Relaxed structures: amorphous Zr50Nb33Bi17 oxide

A learned potential made each cell by melting and quenching, and DFT then relaxed it at 0 K.

A cell of the glass, with its volume free (Bi5Nb11O67Zr16), relaxed in r2SCAN+rVV10:
99
Lattice="11.1457 0 0 0 11.1457 0 0 0 11.1457" pbc="T T T"
O 9.511 10.425 0.145
Zr 7.393 3.166 0.431
O 0.495 5.48 0.406
O 8.597 1.56 0.514
O 10.626 8.102 0.504
O 4.383 10.331 0.527
Nb 2.538 10.997 0.468
Zr 10.596 1.235 0.588
O 1.716 1.843 0.594
O 2.444 7.028 0.948
O 0.661 10.779 1.097
Bi 8.845 6.223 1.247
O 5.462 7.046 1.176
Zr 7.578 11.051 1.494
O 2.574 4.054 1.617
O 8.763 4.113 1.788
O 5.832 4.277 1.84
O 8.259 9.142 1.874
O 6.702 1.916 2.063
Zr 10.354 9.449 2.076
O 2.986 0.443 2.336
Zr 1.603 5.729 2.337
O 9.572 0.227 2.465
O 11.015 2.226 2.491
Zr 2.045 2.403 2.711
Nb 5.527 6.073 2.688
O 10.536 5.831 2.886
O 7.446 6.447 2.878
O 6.193 10.468 2.939
O 3.572 5.986 3.199
O 4.124 2.422 3.396
Nb 5.929 3.093 3.48
Zr 9.932 3.876 3.458
O 0.516 10.229 3.627
Zr 4.585 0.261 3.71
O 9.792 8.343 3.679
O 1.136 4.115 3.794
O 1.497 7.203 3.908
Bi 7.462 8.577 4.009
Nb 10.669 0.707 4.097
O 5.292 7.509 4.083
O 3.296 9.385 4.068
O 7.859 3.423 4.263
O 5.782 4.743 4.426
O 1.374 1.426 4.466
Nb 3.341 7.543 4.458
O 6.176 1.465 4.632
O 8.896 0.004 4.866
O 9.96 2.326 4.93
Zr 10.335 6.836 4.926
O 9.748 4.877 5.23
Zr 1.95 10.594 5.262
O 3.705 0.342 5.442
O 8.301 6.913 5.369
Zr 8.002 1.775 5.51
Zr 7.561 5.153 5.94
O 11.097 11.113 5.954
Bi 1.103 4.018 6.104
O 7.821 9.42 6.221
O 0.666 6.163 6.294
O 3.314 7.164 6.279
O 10.461 8.432 6.449
Nb 9.438 10.074 6.61
O 7.049 3.09 6.834
O 3.016 4.494 6.769
O 1.932 9.365 6.78
O 5.995 5.987 7.063
O 8.974 1.154 7.287
Zr 1.167 7.742 7.495
Zr 4.106 5.821 7.747
O 8.34 5.294 7.791
O 10.822 3.483 8.129
O 5.579 0.937 8.219
Nb 6.181 2.644 8.519
O 9.087 10.08 8.498
O 4.878 3.924 8.643
Nb 9.7 2.129 8.759
O 2.527 7.088 8.962
O 0.03 6.169 9.113
Zr 7.181 6.23 9.064
O 0.125 8.686 9.146
O 4.947 9.511 9.094
O 7.976 2.783 9.387
O 5.178 6.473 9.477
O 10.747 0.916 9.613
O 2.05 4.053 9.564
Nb 0.296 4.501 9.876
O 8.283 7.758 9.899
Nb 5.212 11.064 9.926
Nb 9.596 9.103 9.969
O 3.376 0.871 10.119
O 5.807 2.254 10.514
O 10.287 3.191 10.65
Zr 1.112 7.405 10.622
O 7.524 5.109 10.713
Bi 4.229 8.018 10.75
O 2.138 9.327 10.801
O 6.831 10.755 10.797
Bi 3.464 3.097 10.853

A cell of the glass, with its volume free (Bi6Nb10O66Zr16), relaxed in r2SCAN+rVV10:
98
Lattice="10.8831 0 0 0 10.8831 0 0 0 10.8831" pbc="T T T"
Nb 4.798 1.963 0.032
O 9.63 6.481 0.05
O 6.124 0.423 0.209
O 1.693 4.953 0.185
Zr 10.719 10.516 0.219
O 2.748 2.721 0.377
O 6.504 8.781 0.584
O 4.988 3.934 0.86
O 1.011 8.808 0.896
O 9.262 9.085 1.048
O 3.917 9.494 1.047
O 1.558 0.359 1.22
O 3.878 6.093 1.36
Zr 10.462 7.508 1.511
O 0.528 2.824 1.574
O 8.505 4.398 1.567
Zr 7.822 10.591 1.609
Zr 6.555 4.918 1.763
O 4.415 1.71 1.947
O 9.85 0.639 2.059
O 7.516 1.749 2.177
Nb 2.377 9.623 2.173
Zr 2.271 1.952 2.362
Zr 9.5 2.763 2.403
O 0.895 6.205 2.469
Bi 5.373 8.393 2.547
O 6.688 6.562 2.824
Nb 2.753 5.811 2.913
O 6.183 10.385 2.875
O 2.694 3.965 2.95
O 2.911 8.049 3.098
O 9.586 7.343 3.294
O 3.007 0.101 3.356
O 0.656 9.683 3.494
Bi 5.885 1.58 3.561
O 6.439 4.089 3.589
O 8.701 9.865 3.697
O 10.377 4.054 3.886
Nb 10.295 0.064 3.971
O 0.806 1.598 4
O 4.322 5.776 4.244
O 9.057 1.83 4.348
Zr 10.725 6.035 4.389
O 1.864 5.987 4.731
Zr 6.376 5.808 4.892
O 6.604 7.972 5.073
Zr 8.671 8.271 5.064
O 8.585 6.12 5.256
Zr 0.269 2.965 5.531
O 6.746 0.138 5.673
O 10.621 7.747 5.746
Bi 2.729 9.937 5.716
O 10.041 0.019 5.894
O 2.116 3.515 6.045
Zr 3.306 5.239 5.989
Zr 8.241 1.395 6.258
O 7.179 4.498 6.314
O 10.78 5.069 6.302
O 3.666 0.658 6.629
O 9.494 3.018 6.705
O 4.413 3.59 6.746
O 5.085 6.143 6.707
O 4.326 8.773 6.66
Zr 6.329 9.433 6.785
O 8.231 8.912 6.917
Nb 8.956 4.977 6.969
O 1.062 1.423 7.057
O 2.496 6.653 7.284
O 1.216 9.602 7.278
O 6.875 2.124 7.618
Zr 3.061 2.302 7.573
Bi 0.382 7.564 7.781
Nb 10.869 0.142 7.967
O 9.008 0.684 8.045
O 9.062 6.491 8.066
Bi 5.988 4.094 8.241
Nb 4.128 7.376 8.153
O 6.332 10.441 8.626
O 8.298 4.13 8.712
O 1.705 3.173 8.848
O 5.899 7.98 8.753
O 3.402 8.652 9.275
O 10.572 9.534 9.253
Zr 7.427 1.095 9.4
O 4.189 3.191 9.358
O 4.053 5.851 9.385
O 10.684 4.646 9.588
O 0.378 1.099 9.671
O 3.976 0.651 9.792
Bi 7.876 7.753 9.942
Zr 4.978 9.731 10.127
O 6.529 2.704 10.246
Nb 0.742 3.173 10.411
Nb 8.956 4.648 10.405
O 7.193 5.764 10.624
O 8.715 0.26 10.685
Nb 3.476 4.701 10.773
O 9.581 2.866 10.873

A cell of the glass, with its volume free (Bi5Nb11O67Zr16), relaxed in r2SCAN+rVV10:
99
Lattice="10.9427 0 0 0 10.9427 0 0 0 10.9427" pbc="T T T"
Zr 4.036 8.392 0.136
Zr 5.221 3.574 0.302
O 4.449 6.237 0.318
O 4.711 10.419 0.36
O 0.011 1.575 0.534
O 8.763 8.486 0.586
O 0.636 8.459 0.694
Zr 0.748 10.496 0.694
O 6.05 8.363 0.782
Zr 1.949 2.609 1.186
O 8.593 5.192 1.243
O 6.551 2.404 1.426
Nb 5.314 0.835 1.54
O 3.928 2.379 1.523
Bi 10.02 7.06 1.588
O 2.16 0.447 1.79
Bi 8.941 1.439 1.834
O 2.515 4.642 1.951
O 5.365 4.752 2.101
Nb 3.813 5.935 2.114
O 3.596 7.955 2.099
O 6.933 0.03 2.157
O 10.207 10.63 2.277
Bi 7.373 4.507 2.985
O 4.53 0.268 3.206
O 1.559 2.501 3.197
O 1.505 6.684 3.304
O 9.635 2.952 3.544
O 10.467 8.434 3.506
O 7.718 6.472 3.61
Zr 2.233 0.574 3.811
O 4.275 6.343 3.918
O 5.842 8.937 3.921
O 8.53 0.796 3.985
Bi 0.832 4.423 3.971
O 2.103 9.454 3.992
Zr 3.945 8.452 4.17
Nb 9.883 10.076 4.289
Zr 6.587 10.824 4.262
O 0.234 0.636 4.589
O 8.159 9.346 4.557
Nb 0.973 7.754 4.701
O 5.982 4.541 5.027
Zr 7.079 7.615 5.05
O 5.741 1.581 5.249
Nb 9.7 2.057 5.238
O 2.462 4.45 5.348
O 3.074 1.345 5.475
O 10.935 6.344 5.584
O 2.686 7.454 5.623
O 0.259 3.076 5.74
O 10.893 9.211 5.809
O 4.067 9.942 5.797
Zr 4.195 5.466 5.857
O 5.289 7.314 6.017
O 8.202 2.857 6.1
O 9.32 0.254 6.275
O 6.563 10.471 6.392
Nb 6.3 3.383 6.53
O 8.4 7.307 6.468
Nb 4.672 0.612 6.624
Zr 2.252 2.762 6.742
O 4.33 3.502 6.714
Nb 9.982 6.698 7.292
O 0.939 1.212 7.611
O 6.373 4.879 7.617
Bi 3.621 8.38 7.573
Zr 10.909 10.427 7.657
O 6.254 1.775 7.769
Zr 7.739 0.399 7.867
O 3.731 5.978 7.857
O 3.497 1.511 7.961
O 1.524 9.084 8.037
O 9.293 5.244 8.072
O 1.305 3.73 8.235
O 0.832 6.516 8.277
O 4.619 10.409 8.347
O 9.964 8.328 8.373
O 9.548 0.926 8.687
Zr 5.444 5.871 9.185
O 5.125 7.913 9.343
O 7.374 10.054 9.338
Zr 0.134 2.298 9.421
Zr 2.112 5.193 9.406
O 7.436 6.788 9.566
Nb 0.632 8.098 9.639
Nb 3.701 0.489 9.718
O 3.973 4.307 9.761
O 0.07 10.086 9.766
O 9.472 3.307 9.935
Zr 8.716 5.083 10.138
O 2.377 7.225 10.079
O 2.138 1.5 10.2
O 6.672 4.487 10.251
O 5.073 1.645 10.389
O 10.371 6.498 10.427
Nb 7.295 8.484 10.415
O 2.639 9.838 10.369
O 1.203 3.946 10.745

A cell of the glass, with its volume free (Bi6Nb10O66Zr16), relaxed in r2SCAN+rVV10:
98
Lattice="11.058 0 0 0 11.058 0 0 0 11.058" pbc="T T T"
O 10.142 0.269 0.052
O 1.915 10.783 0.127
Nb 7.918 6.431 0.156
Bi 8.489 1.863 0.326
O 10.435 2.841 0.28
O 1.829 2.909 0.419
O 5.105 1.186 0.472
Zr 0.404 4.584 0.592
Zr 3.782 6.196 0.637
O 8.026 8.222 0.553
Nb 5.897 10.601 0.587
O 5.854 6.205 0.7
O 10.941 8.754 0.722
O 2.944 8.211 1.281
O 4.588 4.02 1.435
O 2.099 5.421 1.596
O 7.341 0.081 1.674
Nb 6.532 4.512 1.865
O 8.035 5.701 1.954
O 5.08 9.694 2.025
O 7.108 2.756 2.341
O 10.711 4.993 2.366
Nb 0.276 9.174 2.472
O 3.364 1.828 2.848
O 1.871 10.11 3.034
Zr 3.645 8.956 3.234
O 9.88 9.946 3.196
O 0.332 7.597 3.424
O 5.934 4.968 3.529
Zr 1.292 5.785 3.495
O 3.235 6.902 3.544
Bi 6.491 1.093 3.589
Bi 3.872 3.758 3.602
Bi 10.077 3.349 3.872
O 1.374 3.597 4
Zr 2.292 0.911 4.194
O 0.272 0.907 4.32
O 8.462 1.208 4.288
O 3.963 10.743 4.568
O 8.331 4.502 4.662
Bi 9.052 6.552 4.735
O 4.947 8.3 4.707
O 5.453 2.743 4.852
O 10.788 5.238 4.95
Zr 9.777 11.001 5.054
O 2.159 5.669 5.366
O 2.543 8.683 5.437
Zr 6.54 4.346 5.635
O 4.632 5.311 5.635
Nb 3.744 6.872 5.575
O 6.995 6.531 5.668
O 9.051 9.125 5.703
O 2.397 2.05 5.885
O 10.496 2.916 6.128
Zr 1.345 3.931 6.139
Zr 4.684 9.788 6.227
O 0.203 9.999 6.644
O 8.921 0.772 6.872
O 7.505 3.125 7.014
O 6.027 11.041 6.977
O 8.984 6.757 7.1
O 5.184 7.874 7.132
Nb 1.726 8.954 7.172
O 2.808 7.134 7.357
O 0.221 7.615 7.447
Nb 9.713 8.743 7.446
O 3.153 10.326 7.368
Nb 6.857 7.031 7.476
Bi 3.852 1.986 7.634
O 2.961 3.982 7.558
O 6.086 5.164 7.591
Nb 9.495 2.483 7.662
O 0.658 5.017 7.72
O 7.586 8.827 7.856
Zr 7.573 10.997 8.234
O 9.177 4.187 8.601
O 10.907 1.904 8.731
Zr 2.471 5.64 8.735
O 9.525 10.23 8.698
Zr 10.226 5.958 8.787
Zr 6.975 3.922 8.944
O 1.68 9.058 9.111
O 8.022 1.834 9.157
O 5.24 2.892 9.298
O 7.387 6.23 9.329
O 2.712 1.709 9.433
O 9.674 7.875 9.387
O 0.9 5.769 10.039
O 3.304 7.203 10.043
O 3.533 4.723 10.249
O 7.329 10.451 10.223
O 4.532 9.761 10.323
Zr 0.802 1.399 10.506
Nb 2.807 9.208 10.639
Zr 9.361 9.471 10.634
Zr 3.844 2.758 10.878
O 9.635 5.677 10.869
O 7.32 4.048 10.998

A cell of the glass, with its volume free (Bi5Nb11O67Zr16), relaxed in r2SCAN+rVV10:
99
Lattice="10.9715 0 0 0 10.9715 0 0 0 10.9715" pbc="T T T"
O 2.781 7.685 0.018
Zr 1.578 0.104 0.07
O 9.201 3.09 0.314
Nb 4.61 6.81 0.284
O 2.605 1.987 0.369
O 3.233 5.192 0.397
Zr 9.05 0.79 0.501
Zr 6.816 3.542 0.578
O 8.42 6.502 0.63
Bi 5.086 0.828 0.947
O 7.159 1.561 0.922
O 5.923 5.621 1.011
O 1.025 4.221 1.11
Bi 9.843 8.45 1.235
O 4.876 3.029 1.392
Nb 2.904 3.506 1.404
O 0.714 9.745 1.38
O 3.099 10.252 1.39
O 0.898 7.188 1.65
Nb 2.375 8.547 1.752
O 4.142 7.42 2.135
O 10.197 1.458 2.225
Bi 10.092 3.636 2.186
O 8.648 10.513 2.249
O 7.764 4.24 2.262
Nb 7.472 6.192 2.294
O 7.161 8.152 2.409
O 5.704 10.939 2.806
O 2.7 2.988 3.151
O 9.087 6.331 3.257
Nb 6.705 9.579 3.542
O 2.601 8.644 3.63
O 2.598 5.707 3.657
Nb 9.411 0.45 3.825
O 6.079 5.98 3.771
Zr 4.119 6.976 4.219
O 8.908 2.114 4.427
O 5.79 2.779 4.444
O 5.4 8.779 4.527
O 10.702 8.04 4.661
O 7.975 10.447 4.693
O 0.051 10.912 4.711
Zr 2.463 4.201 4.892
O 0.638 2.977 5.042
Nb 6.171 4.372 5.108
Zr 9.448 6.648 5.212
Zr 1.401 8.871 5.239
O 8.107 4.744 5.264
O 4.349 5.09 5.377
Bi 4.766 0.827 5.783
O 10.667 5.168 5.752
O 2.876 7.55 5.85
O 7.913 7.851 5.767
Zr 9.616 3.405 5.912
O 2.37 10.575 5.986
Zr 1.021 1.29 6.084
O 3.079 2.348 6.187
O 2.049 5.238 6.606
O 5.36 7.017 6.843
O 6.701 1.14 6.908
O 10.287 1.817 7.026
O 6.233 3.805 6.956
O 0.808 9.029 7.247
Nb 7.01 7.714 7.357
Zr 3.439 6.497 7.582
O 4.171 0.172 7.715
O 10.083 6.947 7.727
O 9.014 10.201 7.72
Zr 0.42 5.33 7.791
O 6.338 9.487 7.766
O 9.53 4.137 7.866
O 7.41 5.907 7.958
Nb 2.289 10.109 8.044
O 1.562 0.937 8.059
O 4.018 4.538 8.089
Nb 7.571 0.288 8.271
O 3.501 8.577 8.274
Bi 3.149 2.549 8.528
O 1.16 3.458 8.594
Nb 5.918 4.603 8.636
Zr 10.197 8.889 8.741
O 1.829 6.342 8.93
O 8.149 8.017 9.023
O 8.59 1.528 9.33
Zr 4.962 9.693 9.293
Zr 10.265 2.859 9.359
O 5.043 6.294 9.41
O 0.964 9.817 9.53
Zr 8.821 6.135 9.558
O 5.569 3.128 9.744
O 6.378 0.083 9.794
O 3.248 10.721 9.844
O 10.608 5.024 9.904
O 7.479 4.628 9.98
O 10.538 7.51 10.325
O 10.967 1.313 10.575
O 9.361 9.956 10.594
Zr 1.235 6.078 10.935
O 5.362 8.506 10.869
